Relaxed structures from a DFT study of Ti(CH3)(NH2)Cp2 adsorbed on N/Ti-terminated TiN(100)

They can include metastable forms and reference structures, such as a clean host or a free molecule. Learned potentials proposed many of the starting structures, and made any amorphous part.

A slab (C11H15N61Ti61, net moment 0.4 μB), relaxed in rev-vdW-DF2 with the first 60 atoms held:
148
Lattice="12.3329 0 0 -5.8037 10.882 0 0 0 27.5" pbc="T T F"
N 0.01 0 6
Ti 7.627 0.363 6
N 2.912 0.726 6
Ti 10.529 1.088 6
N 5.814 1.451 6
Ti 1.098 1.814 6
N 8.716 2.176 6
Ti 4 2.539 6
N -0.715 2.902 6
Ti 6.902 3.265 6
N 2.186 3.627 6
Ti 9.804 3.99 6
N 5.088 4.353 6
Ti 0.373 4.715 6
N 7.99 5.078 6
Ti 3.275 5.441 6
N -1.441 5.804 6
Ti 6.177 6.167 6
N 1.461 6.529 6
Ti -3.255 6.892 6
N 4.363 7.255 6
Ti -0.353 7.617 6
N 7.265 7.98 6
Ti 2.549 8.343 6
N -2.166 8.706 6
Ti 5.451 9.068 6
N 0.736 9.431 6
Ti -3.98 9.794 6
N 3.637 10.156 6
Ti -1.078 10.519 6
Ti 0.01 0 8.115
N 7.627 0.363 8.115
Ti 2.912 0.726 8.115
N 10.529 1.088 8.115
Ti 5.814 1.451 8.115
N 1.098 1.814 8.115
Ti 8.716 2.176 8.115
N 4 2.539 8.115
Ti -0.715 2.902 8.115
N 6.902 3.265 8.115
Ti 2.186 3.627 8.115
N 9.804 3.99 8.115
Ti 5.088 4.353 8.115
N 0.373 4.715 8.115
Ti 7.99 5.078 8.115
N 3.275 5.441 8.115
Ti -1.441 5.804 8.115
N 6.177 6.167 8.115
Ti 1.461 6.529 8.115
N -3.255 6.892 8.115
Ti 4.363 7.255 8.115
N -0.353 7.617 8.115
Ti 7.265 7.98 8.115
N 2.549 8.343 8.115
Ti -2.166 8.706 8.115
N 5.451 9.068 8.115
Ti 0.736 9.431 8.115
N -3.98 9.794 8.115
Ti 3.637 10.156 8.115
N -1.078 10.519 8.115
N 0.008 0.001 10.246
Ti 7.617 0.387 10.239
N 2.912 0.725 10.246
Ti 10.52 1.095 10.227
Ti 1.098 1.814 10.222
Ti 4.019 2.527 10.231
N -0.715 2.902 10.247
Ti 6.901 3.237 10.239
N 2.19 3.625 10.248
Ti 9.798 3.978 10.229
N 5.09 4.351 10.245
Ti 0.369 4.719 10.221
N 7.987 5.073 10.244
Ti 3.27 5.444 10.221
N -1.446 5.801 10.245
Ti 6.176 6.169 10.223
N 1.458 6.53 10.245
Ti -3.255 6.892 10.218
N 4.362 7.255 10.245
Ti -0.354 7.614 10.219
N 7.267 7.979 10.245
Ti 2.549 8.341 10.222
N -2.161 8.71 10.248
Ti 5.455 9.065 10.222
N 0.737 9.435 10.245
Ti -3.979 9.791 10.222
N 3.634 10.159 10.245
Ti -1.067 10.541 10.232
N 5.814 1.451 10.262
N 8.717 2.177 10.251
Ti 0.009 0 12.238
Ti 2.907 0.724 12.236
Ti -0.714 2.901 12.241
Ti 2.179 3.631 12.237
Ti 5.082 4.36 12.231
Ti 7.99 5.085 12.231
Ti -1.44 5.803 12.238
Ti 1.46 6.53 12.24
Ti 4.362 7.255 12.241
Ti 7.263 7.981 12.24
Ti -2.171 8.699 12.238
Ti 0.735 9.423 12.231
Ti 3.641 10.151 12.231
Ti 8.728 2.18 12.299
N 7.631 0.347 12.376
N 10.54 1.083 12.382
Ti 5.838 1.458 12.381
N 1.098 1.814 12.394
N 3.984 2.551 12.381
N 6.899 3.281 12.375
N 9.81 4 12.379
N 0.373 4.716 12.395
N 3.273 5.443 12.394
N 6.175 6.168 12.397
N -3.255 6.893 12.393
N -0.353 7.616 12.393
N 2.549 8.342 12.397
N 5.452 9.068 12.394
N -3.98 9.793 12.393
N -1.086 10.502 12.378
H 8.626 1.24 14.44
H 8.234 3.029 14.469
H 4.774 2.023 14.648
H 5.176 0.452 14.664
N 5.582 1.393 14.661
H 6.169 4.427 14.991
H 1.464 9.843 15.043
C 8.542 2.15 15.059
H 9.519 2.357 15.522
C 6.21 4.037 16.008
C 1.44 10.253 16.052
Ti 6.804 1.724 16.33
H 4.122 3.311 16.372
H 3.57 10.851 16.363
H 8.345 4.394 16.571
C 5.142 3.442 16.726
H -0.71 10.049 16.656
C 2.553 10.797 16.739
C 7.364 4.01 16.833
C 0.301 10.371 16.892
C 7.907 0.39 17.992
C 5.638 3.024 17.981
C 7.015 3.38 18.049
C 6.514 0.12 18.089
H 8.523 0.865 18.75
H 5.06 2.541 18.762
H 5.878 0.345 18.94
H 7.679 3.204 18.89

A slab (C11H15N61Ti61), relaxed in rev-vdW-DF2 with the first 60 atoms held:
148
Lattice="12.3329 0 0 -5.8037 10.882 0 0 0 27.5" pbc="T T F"
N 0.01 0 6
Ti 7.627 0.363 6
N 2.912 0.726 6
Ti 10.529 1.088 6
N 5.814 1.451 6
Ti 1.098 1.814 6
N 8.716 2.176 6
Ti 4 2.539 6
N -0.715 2.902 6
Ti 6.902 3.265 6
N 2.186 3.627 6
Ti 9.804 3.99 6
N 5.088 4.353 6
Ti 0.373 4.715 6
N 7.99 5.078 6
Ti 3.275 5.441 6
N -1.441 5.804 6
Ti 6.177 6.167 6
N 1.461 6.529 6
Ti -3.255 6.892 6
N 4.363 7.255 6
Ti -0.353 7.617 6
N 7.265 7.98 6
Ti 2.549 8.343 6
N -2.166 8.706 6
Ti 5.451 9.068 6
N 0.736 9.431 6
Ti -3.98 9.794 6
N 3.637 10.156 6
Ti -1.078 10.519 6
Ti 0.01 0 8.115
N 7.627 0.363 8.115
Ti 2.912 0.726 8.115
N 10.529 1.088 8.115
Ti 5.814 1.451 8.115
N 1.098 1.814 8.115
Ti 8.716 2.176 8.115
N 4 2.539 8.115
Ti -0.715 2.902 8.115
N 6.902 3.265 8.115
Ti 2.186 3.627 8.115
N 9.804 3.99 8.115
Ti 5.088 4.353 8.115
N 0.373 4.715 8.115
Ti 7.99 5.078 8.115
N 3.275 5.441 8.115
Ti -1.441 5.804 8.115
N 6.177 6.167 8.115
Ti 1.461 6.529 8.115
N -3.255 6.892 8.115
Ti 4.363 7.255 8.115
N -0.353 7.617 8.115
Ti 7.265 7.98 8.115
N 2.549 8.343 8.115
Ti -2.166 8.706 8.115
N 5.451 9.068 8.115
Ti 0.736 9.431 8.115
N -3.98 9.794 8.115
Ti 3.637 10.156 8.115
N -1.078 10.519 8.115
N 0.012 -0.001 10.245
Ti 7.616 0.342 10.233
N 2.914 0.724 10.244
Ti 10.528 1.091 10.222
N 5.812 1.447 10.245
Ti 1.094 1.817 10.221
N 8.711 2.172 10.249
Ti 4 2.541 10.222
N -0.718 2.903 10.245
Ti 6.903 3.267 10.219
N 2.187 3.627 10.245
Ti 9.804 3.99 10.218
N 5.091 4.352 10.245
Ti 0.373 4.713 10.223
N 7.995 5.081 10.246
Ti 3.279 5.438 10.221
N -1.438 5.809 10.245
Ti 6.18 6.163 10.221
N 1.46 6.53 10.245
Ti -3.249 6.903 10.229
N 4.36 7.256 10.248
Ti -0.352 7.643 10.239
N 7.264 7.98 10.247
Ti 2.532 8.354 10.232
N -2.168 8.705 10.25
Ti 5.451 9.068 10.222
Ti -3.971 9.787 10.227
N 3.637 10.156 10.246
Ti -1.068 10.496 10.239
N 0.735 9.431 10.261
Ti 0.01 0 12.238
Ti 2.908 0.731 12.23
Ti 5.814 1.459 12.231
Ti 8.72 2.183 12.238
Ti -0.714 2.901 12.24
Ti 2.187 3.627 12.241
Ti 5.089 4.352 12.24
Ti 7.989 5.079 12.239
Ti -1.441 5.798 12.232
Ti 1.468 6.522 12.231
Ti 4.37 7.251 12.238
Ti 7.263 7.98 12.241
Ti 3.643 10.157 12.236
Ti -2.18 8.704 12.294
N 7.635 0.38 12.381
N 10.53 1.089 12.394
N 1.097 1.814 12.394
N 4 2.54 12.398
N 6.903 3.265 12.393
N 9.804 3.989 12.394
N 0.374 4.714 12.397
N 3.276 5.439 12.394
N 6.177 6.166 12.395
N -3.261 6.883 12.381
N -0.35 7.601 12.377
N 2.564 8.331 12.383
N 5.451 9.068 12.394
Ti 0.711 9.423 12.37
N -3.991 9.799 12.383
N -1.083 10.534 12.377
H -1.648 7.901 14.456
H -2.146 9.661 14.473
H 1.785 8.852 14.646
H 1.399 10.431 14.631
N 0.987 9.494 14.68
H 4.836 1.006 14.971
H 0.607 6.537 15.043
C -1.993 8.748 15.073
H -2.945 8.475 15.551
C 4.981 0.645 15.989
C 0.457 6.92 16.051
Ti -0.248 9.208 16.318
H 7.163 0.992 16.363
H -1.699 6.461 16.413
H -2.875 10.833 16.541
H 2.468 7.743 16.605
C 6.2 0.627 16.713
C 3.974 0.075 16.809
C -0.766 6.892 16.764
C 1.427 7.562 16.865
C 5.954 0.024 17.967
C -0.564 7.534 18.006
C -1.231 10.568 18.028
C 0.797 7.947 18.07
H -1.313 7.676 18.78
H 0.882 10.755 18.755
H 1.274 8.451 18.905
H -1.739 10.101 18.868

A slab (C11H15N61Ti61, net moment 0.4 μB), relaxed in rev-vdW-DF2 with the first 60 atoms held:
148
Lattice="12.3329 0 0 -5.8037 10.882 0 0 0 27.5" pbc="T T F"
N 0.01 0 6
Ti 7.627 0.363 6
N 2.912 0.726 6
Ti 10.529 1.088 6
N 5.814 1.451 6
Ti 1.098 1.814 6
N 8.716 2.176 6
Ti 4 2.539 6
N -0.715 2.902 6
Ti 6.902 3.265 6
N 2.186 3.627 6
Ti 9.804 3.99 6
N 5.088 4.353 6
Ti 0.373 4.715 6
N 7.99 5.078 6
Ti 3.275 5.441 6
N -1.441 5.804 6
Ti 6.177 6.167 6
N 1.461 6.529 6
Ti -3.255 6.892 6
N 4.363 7.255 6
Ti -0.353 7.617 6
N 7.265 7.98 6
Ti 2.549 8.343 6
N -2.166 8.706 6
Ti 5.451 9.068 6
N 0.736 9.431 6
Ti -3.98 9.794 6
N 3.637 10.156 6
Ti -1.078 10.519 6
Ti 0.01 0 8.115
N 7.627 0.363 8.115
Ti 2.912 0.726 8.115
N 10.529 1.088 8.115
Ti 5.814 1.451 8.115
N 1.098 1.814 8.115
Ti 8.716 2.176 8.115
N 4 2.539 8.115
Ti -0.715 2.902 8.115
N 6.902 3.265 8.115
Ti 2.186 3.627 8.115
N 9.804 3.99 8.115
Ti 5.088 4.353 8.115
N 0.373 4.715 8.115
Ti 7.99 5.078 8.115
N 3.275 5.441 8.115
Ti -1.441 5.804 8.115
N 6.177 6.167 8.115
Ti 1.461 6.529 8.115
N -3.255 6.892 8.115
Ti 4.363 7.255 8.115
N -0.353 7.617 8.115
Ti 7.265 7.98 8.115
N 2.549 8.343 8.115
Ti -2.166 8.706 8.115
N 5.451 9.068 8.115
Ti 0.736 9.431 8.115
N -3.98 9.794 8.115
Ti 3.637 10.156 8.115
N -1.078 10.519 8.115
N 0.009 0.001 10.245
Ti 7.633 0.375 10.229
N 2.909 0.727 10.248
Ti 10.53 1.116 10.239
N 5.813 1.451 10.247
Ti 1.08 1.826 10.231
Ti 4 2.539 10.222
Ti 6.912 3.258 10.227
N 2.186 3.627 10.246
Ti 9.815 3.965 10.239
N 5.09 4.352 10.245
Ti 0.361 4.694 10.232
N 7.993 5.076 10.244
Ti 3.274 5.444 10.222
N -1.443 5.8 10.245
Ti 6.172 6.17 10.221
N 1.456 6.524 10.249
Ti -3.255 6.893 10.222
N 4.36 7.256 10.245
Ti -0.351 7.62 10.219
N 7.265 7.98 10.245
Ti 2.55 8.342 10.218
N -2.164 8.705 10.245
Ti 5.451 9.066 10.223
N 0.741 9.433 10.246
Ti -3.975 9.791 10.221
N 3.641 10.162 10.244
Ti -1.074 10.516 10.221
N 8.714 2.176 10.251
N -0.716 2.902 10.262
Ti 2.919 0.722 12.237
Ti 5.813 1.451 12.241
Ti 2.191 3.628 12.236
Ti 5.089 4.353 12.238
Ti 7.986 5.084 12.231
Ti -1.44 5.811 12.232
Ti 1.465 6.536 12.238
Ti 4.364 7.253 12.24
Ti 7.266 7.98 12.241
Ti -2.166 8.705 12.24
Ti 0.734 9.432 12.238
Ti 3.638 10.15 12.232
Ti -5.787 10.875 12.23
Ti 8.703 2.174 12.299
N 7.621 0.353 12.379
N 10.533 1.071 12.374
N 1.114 1.802 12.381
N 4 2.539 12.394
Ti -0.739 2.894 12.382
N 6.891 3.27 12.381
N 9.8 4.006 12.376
N 0.381 4.732 12.378
N 3.275 5.441 12.393
N 6.176 6.167 12.394
N -3.255 6.893 12.397
N -0.352 7.618 12.393
N 2.55 8.342 12.393
N 5.452 9.067 12.396
N -3.978 9.792 12.394
N -1.078 10.518 12.395
H 9.229 1.368 14.436
H 8.757 3.137 14.464
H 0.317 2.325 14.661
N -0.49 2.956 14.661
H -0.083 3.897 14.661
H -2.366 5.353 15.029
H 5.654 10.874 15
C 8.881 2.214 15.054
H 7.917 1.948 15.512
C 11.314 0.357 16.016
C -2.254 4.97 16.043
Ti 10.614 2.64 16.333
H 3.353 10.781 16.377
H 8.003 4.298 16.529
H -0.075 5.274 16.48
H 0.997 1.162 16.578
C 10.093 0.317 16.733
C -0.044 0.979 16.838
C 9.043 4.401 16.825
C -1.053 4.918 16.797
C 10.303 0.932 17.988
C -1.342 4.295 18.032
C -0.668 1.339 18.055
C 9.604 3.976 18.05
H 9.558 1.061 18.768
H -0.633 4.115 18.835
H -0.184 1.822 18.898
H 9.068 3.499 18.866

A slab (C11H15N61Ti61, net moment 0.3 μB), relaxed in rev-vdW-DF2 with the first 60 atoms held:
148
Lattice="12.3329 0 0 -5.8037 10.882 0 0 0 27.5" pbc="T T F"
N 0.01 0 6
Ti 7.627 0.363 6
N 2.912 0.726 6
Ti 10.529 1.088 6
N 5.814 1.451 6
Ti 1.098 1.814 6
N 8.716 2.176 6
Ti 4 2.539 6
N -0.715 2.902 6
Ti 6.902 3.265 6
N 2.186 3.627 6
Ti 9.804 3.99 6
N 5.088 4.353 6
Ti 0.373 4.715 6
N 7.99 5.078 6
Ti 3.275 5.441 6
N -1.441 5.804 6
Ti 6.177 6.167 6
N 1.461 6.529 6
Ti -3.255 6.892 6
N 4.363 7.255 6
Ti -0.353 7.617 6
N 7.265 7.98 6
Ti 2.549 8.343 6
N -2.166 8.706 6
Ti 5.451 9.068 6
N 0.736 9.431 6
Ti -3.98 9.794 6
N 3.637 10.156 6
Ti -1.078 10.519 6
Ti 0.01 0 8.115
N 7.627 0.363 8.115
Ti 2.912 0.726 8.115
N 10.529 1.088 8.115
Ti 5.814 1.451 8.115
N 1.098 1.814 8.115
Ti 8.716 2.176 8.115
N 4 2.539 8.115
Ti -0.715 2.902 8.115
N 6.902 3.265 8.115
Ti 2.186 3.627 8.115
N 9.804 3.99 8.115
Ti 5.088 4.353 8.115
N 0.373 4.715 8.115
Ti 7.99 5.078 8.115
N 3.275 5.441 8.115
Ti -1.441 5.804 8.115
N 6.177 6.167 8.115
Ti 1.461 6.529 8.115
N -3.255 6.892 8.115
Ti 4.363 7.255 8.115
N -0.353 7.617 8.115
Ti 7.265 7.98 8.115
N 2.549 8.343 8.115
Ti -2.166 8.706 8.115
N 5.451 9.068 8.115
Ti 0.736 9.431 8.115
N -3.98 9.794 8.115
Ti 3.637 10.156 8.115
N -1.078 10.519 8.115
N 0.008 0.002 10.246
Ti 7.629 0.365 10.221
N 2.912 0.725 10.246
Ti 10.529 1.088 10.219
N 5.815 1.451 10.246
Ti 1.1 1.812 10.225
N 8.719 2.176 10.246
Ti 4.001 2.539 10.223
N -0.712 2.907 10.243
Ti 6.907 3.262 10.222
N 2.186 3.627 10.24
Ti 9.803 3.992 10.226
N 5.085 4.356 10.246
Ti 0.385 4.738 10.232
N 7.99 5.079 10.246
Ti 3.252 5.451 10.237
N -1.441 5.805 10.24
Ti 6.178 6.167 10.223
Ti -3.254 6.893 10.223
N 4.362 7.254 10.247
Ti -0.332 7.603 10.238
N 7.265 7.981 10.246
Ti 2.535 8.32 10.232
N -2.162 8.704 10.246
Ti 5.452 9.071 10.221
N 0.735 9.43 10.248
Ti -3.985 9.797 10.222
N 3.634 10.15 10.249
Ti -1.078 10.52 10.223
N 1.461 6.529 10.263
Ti 2.913 0.727 12.241
Ti 5.814 1.452 12.241
Ti 8.714 2.176 12.24
Ti -0.716 2.896 12.23
Ti 2.185 3.621 12.234
Ti 5.096 4.351 12.234
Ti 7.991 5.08 12.241
Ti -1.445 5.806 12.236
Ti 4.368 7.259 12.236
Ti 7.266 7.98 12.241
Ti -2.171 8.71 12.234
Ti 0.737 9.438 12.237
Ti 3.641 10.162 12.24
Ti -5.793 10.88 12.241
N 7.628 0.364 12.393
N 10.53 1.088 12.394
N 1.098 1.813 12.397
N 4.002 2.538 12.389
N 6.903 3.265 12.393
N 9.804 3.988 12.392
N 0.366 4.701 12.377
N 3.288 5.435 12.387
N 6.179 6.167 12.393
Ti 1.449 6.511 12.403
N -3.256 6.894 12.389
N -0.364 7.625 12.394
N 2.558 8.358 12.372
N 5.452 9.069 12.393
N -3.979 9.794 12.393
N -1.079 10.521 12.393
H 2.864 4.13 14.56
H -1.457 4.888 14.581
N 1.552 6.629 14.654
H 2.574 6.681 14.762
H 1.24 7.601 14.771
H -1.063 7.558 14.975
H 0.738 2.724 15.508
C -1.312 5.405 15.53
C 2.524 4.064 15.593
C -1.12 6.797 15.75
C 1.41 3.349 16.093
Ti 0.899 5.659 16.403
H 3.984 5.423 16.592
C 3.128 4.757 16.665
C -1.295 4.76 16.788
H -1.422 3.693 16.951
C -0.97 7.002 17.14
H 1.434 8.273 17.189
C 1.35 3.582 17.497
H 2.884 7.288 17.496
C 1.787 7.302 17.572
H -0.802 7.954 17.63
C 2.401 4.459 17.846
C -1.059 5.741 17.784
H 0.616 3.167 18.182
H 1.523 7.25 18.642
H 2.608 4.849 18.839
H -0.959 5.562 18.852
